Relaxed structures: Sc2PBi

In Sc2PBi, one Bi atom in 8 was replaced by As, Sn or Sb. All runs used one cell of 32 atoms, in which the atoms and the lattice relaxed.

Sc2PBi (P63/mmc), relaxed in r2SCAN+rVV10:
{"group": "P6_3/mmc", "cell": {"a": 3.908, "c": 13.541}, "sites": [["Bi", "2c", "1/3", "2/3", 0.25], ["P", "2a", 0, 0, 0], ["Sc", "4f", "1/3", "2/3", 0.6052]]}

Sc2PBi (P63/mmc), relaxed in HSE12s:
{"group": "P6_3/mmc", "cell": {"a": 3.946, "c": 13.387}, "sites": [["Bi", "2d", "1/3", "2/3", 0.75], ["P", "2a", 0, 0, 0], ["Sc", "4f", "1/3", "2/3", 0.1068]]}

As substituting for Bi in Sc2PBi (P63/mmc), 1 in 8, relaxed in r2SCAN:
{"group": "P-6m2", "cell": {"a": 7.853, "c": 13.373}, "sites": [["As", "1a", 0, 0, 0], ["Bi", "1f", "2/3", "1/3", 0.5], ["Bi", "3j", 0.5003, 0.0006, 0], ["Bi", "3k", 0.1671, 0.3342, 0.5], ["P", "2h", "1/3", "2/3", 0.2431], ["P", "6n", 0.3322, 0.1661, 0.2484], ["Sc", "2g", 0, 0, 0.3549], ["Sc", "2i", "2/3", "1/3", 0.1434], ["Sc", "6n", 0.0045, 0.5023, 0.3521], ["Sc", "6n", 0.159, 0.318, 0.1363]]}

As substituting for Bi in Sc2PBi (P63/mmc), 1 in 8, relaxed in PBEsol:
{"group": "P-6m2", "cell": {"a": 7.579, "c": 13.747}, "sites": [["As", "1a", 0, 0, 0], ["Bi", "1f", "2/3", "1/3", 0.5], ["Bi", "3j", 0.5008, 0.0016, 0], ["Bi", "3k", 0.1679, 0.3358, 0.5], ["P", "2h", "1/3", "2/3", 0.2398], ["P", "6n", 0.332, 0.166, 0.2474], ["Sc", "2g", 0, 0, 0.3498], ["Sc", "2i", "2/3", "1/3", 0.1485], ["Sc", "6n", 0.0056, 0.5028, 0.3462], ["Sc", "6n", 0.158, 0.3161, 0.1389]]}

As substituting for Bi in Sc2PBi (P63/mmc), 1 in 8, relaxed in r2SCAN+rVV10:
{"group": "P-6m2", "cell": {"a": 7.817, "c": 13.352}, "sites": [["As", "1a", 0, 0, 0], ["Bi", "1f", "2/3", "1/3", 0.5], ["Bi", "3j", 0.5003, 0.0006, 0], ["Bi", "3k", 0.167, 0.334, 0.5], ["P", "2h", "1/3", "2/3", 0.2428], ["P", "6n", 0.3323, 0.1661, 0.2483], ["Sc", "2g", 0, 0, 0.3546], ["Sc", "2i", "2/3", "1/3", 0.1436], ["Sc", "6n", 0.0044, 0.5022, 0.3521], ["Sc", "6n", 0.1591, 0.3181, 0.1364]]}

As substituting for Bi in Sc2PBi (P63/mmc), 1 in 8, relaxed in HSE06:
{"group": "P-6m2", "cell": {"a": 7.866, "c": 13.259}, "sites": [["As", "1a", 0, 0, 0], ["Bi", "1f", "2/3", "1/3", 0.5], ["Bi", "3j", 0.5004, 0.0008, 0], ["Bi", "3k", 0.167, 0.334, 0.5], ["P", "2h", "1/3", "2/3", 0.2432], ["P", "6n", 0.332, 0.166, 0.2485], ["Sc", "2g", 0, 0, 0.3561], ["Sc", "2i", "2/3", "1/3", 0.1426], ["Sc", "6n", 0.0043, 0.5021, 0.3536], ["Sc", "6n", 0.1593, 0.3186, 0.1359]]}

Sn substituting for Bi in Sc2PBi (P63/mmc), 1 in 8, relaxed in r2SCAN:
{"group": "P-6m2", "cell": {"a": 7.774, "c": 13.754}, "sites": [["Bi", "1f", "2/3", "1/3", 0.5], ["Bi", "3j", 0.5004, 0.0009, 0], ["Bi", "3k", 0.1664, 0.3328, 0.5], ["P", "2h", "1/3", "2/3", 0.2501], ["P", "6n", 0.3338, 0.1669, 0.2509], ["Sc", "2g", 0, 0, 0.3545], ["Sc", "2i", "2/3", "1/3", 0.1462], ["Sc", "6n", 0.166, 0.3321, 0.1469], ["Sc", "6n", 0.5001, 0.0002, 0.3549], ["Sn", "1a", 0, 0, 0]]}

Sn substituting for Bi in Sc2PBi (P63/mmc), 1 in 8, relaxed in PBEsol:
{"group": "P-6m2", "cell": {"a": 7.48, "c": 14.224}, "sites": [["Bi", "1f", "2/3", "1/3", 0.5], ["Bi", "3j", 0.0001, 0.5, 0], ["Bi", "3k", 0.1667, 0.3334, 0.5], ["P", "2h", "1/3", "2/3", 0.2495], ["P", "6n", 0.3338, 0.1669, 0.2513], ["Sc", "2g", 0, 0, 0.3504], ["Sc", "2i", "2/3", "1/3", 0.1521], ["Sc", "6n", 0.0011, 0.5005, 0.35], ["Sc", "6n", 0.1651, 0.3302, 0.1514], ["Sn", "1a", 0, 0, 0]]}

Sn substituting for Bi in Sc2PBi (P63/mmc), 1 in 8, relaxed in r2SCAN+rVV10:
{"group": "P-6m2", "cell": {"a": 7.735, "c": 13.741}, "sites": [["Bi", "1f", "2/3", "1/3", 0.5], ["Bi", "3j", 0.5002, 0.0004, 0], ["Bi", "3k", 0.1664, 0.3327, 0.5], ["P", "2h", "1/3", "2/3", 0.2501], ["P", "6n", 0.3339, 0.1669, 0.2509], ["Sc", "2g", 0, 0, 0.3543], ["Sc", "2i", "2/3", "1/3", 0.1463], ["Sc", "6n", 0.166, 0.3321, 0.1469], ["Sc", "6n", 0.5001, 0.0002, 0.3548], ["Sn", "1a", 0, 0, 0]]}

Sn substituting for Bi in Sc2PBi (P63/mmc), 1 in 8, relaxed in HSE06:
{"group": "P-6m2", "cell": {"a": 7.78, "c": 13.645}, "sites": [["Bi", "1f", "2/3", "1/3", 0.5], ["Bi", "3j", 0.5006, 0.0012, 0], ["Bi", "3k", 0.1665, 0.3329, 0.5], ["P", "2h", "1/3", "2/3", 0.2504], ["P", "6n", 0.3338, 0.1669, 0.2511], ["Sc", "2g", 0, 0, 0.3559], ["Sc", "2i", "2/3", "1/3", 0.1454], ["Sc", "6n", 0.1662, 0.3324, 0.1465], ["Sc", "6n", 0.5001, 0.0002, 0.3562], ["Sn", "1a", 0, 0, 0]]}

Sb substituting for Bi in Sc2PBi (P63/mmc), 1 in 8, relaxed in r2SCAN:
{"group": "P-6m2", "cell": {"a": 7.858, "c": 13.5}, "sites": [["Bi", "1f", "2/3", "1/3", 0.5], ["Bi", "3j", 0.5001, 0.0003, 0], ["Bi", "3k", 0.1668, 0.3335, 0.5], ["P", "2h", "1/3", "2/3", 0.2481], ["P", "6n", 0.3331, 0.1666, 0.2496], ["Sb", "1a", 0, 0, 0], ["Sc", "2g", 0, 0, 0.3552], ["Sc", "2i", "2/3", "1/3", 0.1444], ["Sc", "6n", 0.0012, 0.5006, 0.3546], ["Sc", "6n", 0.1647, 0.3294, 0.1423]]}

Sb substituting for Bi in Sc2PBi (P63/mmc), 1 in 8, relaxed in PBEsol:
{"group": "P-6m2", "cell": {"a": 7.547, "c": 13.987}, "sites": [["Bi", "1f", "2/3", "1/3", 0.5], ["Bi", "3j", 0.5006, 0.0012, 0], ["Bi", "3k", 0.1671, 0.3341, 0.5], ["P", "2h", "1/3", "2/3", 0.2471], ["P", "6n", 0.3329, 0.1664, 0.2493], ["Sb", "1a", 0, 0, 0], ["Sc", "2g", 0, 0, 0.3498], ["Sc", "2i", "2/3", "1/3", 0.1497], ["Sc", "6n", 0.0014, 0.5007, 0.3488], ["Sc", "6n", 0.1645, 0.3289, 0.1469]]}

Sb substituting for Bi in Sc2PBi (P63/mmc), 1 in 8, relaxed in r2SCAN+rVV10:
{"group": "P-6m2", "cell": {"a": 7.819, "c": 13.486}, "sites": [["Bi", "1f", "2/3", "1/3", 0.5], ["Bi", "3j", 0.5002, 0.0004, 0], ["Bi", "3k", 0.1667, 0.3334, 0.5], ["P", "2h", "1/3", "2/3", 0.2481], ["P", "6n", 0.3331, 0.1666, 0.2496], ["Sb", "1a", 0, 0, 0], ["Sc", "2g", 0, 0, 0.355], ["Sc", "2i", "2/3", "1/3", 0.1446], ["Sc", "6n", 0.0012, 0.5006, 0.3544], ["Sc", "6n", 0.1648, 0.3295, 0.1425]]}

Sb substituting for Bi in Sc2PBi (P63/mmc), 1 in 8, relaxed in HSE06:
{"group": "P-6m2", "cell": {"a": 7.883, "c": 13.352}, "sites": [["Bi", "1f", "2/3", "1/3", 0.5], ["Bi", "3j", 0.5001, 0.0003, 0], ["Bi", "3k", 0.1667, 0.3335, 0.5], ["P", "2h", "1/3", "2/3", 0.2483], ["P", "6n", 0.333, 0.1665, 0.2497], ["Sb", "1a", 0, 0, 0], ["Sc", "2g", 0, 0, 0.3565], ["Sc", "2i", "2/3", "1/3", 0.1431], ["Sc", "6n", 0.0011, 0.5005, 0.3559], ["Sc", "6n", 0.1649, 0.3298, 0.1413]]}

Sb substituting for Bi in Sc2PBi (P63/mmc), 1 in 8, relaxed in HSE12s:
{"group": "P-6m2", "cell": {"a": 7.89, "c": 13.35}, "sites": [["Bi", "1f", "2/3", "1/3", 0.5], ["Bi", "3j", 0.5001, 0.0003, 0], ["Bi", "3k", 0.1668, 0.3335, 0.5], ["P", "2h", "1/3", "2/3", 0.2483], ["P", "6n", 0.333, 0.1665, 0.2497], ["Sb", "1a", 0, 0, 0], ["Sc", "2g", 0, 0, 0.3566], ["Sc", "2i", "2/3", "1/3", 0.143], ["Sc", "6n", 0.0011, 0.5005, 0.356], ["Sc", "6n", 0.1649, 0.3298, 0.1412]]}
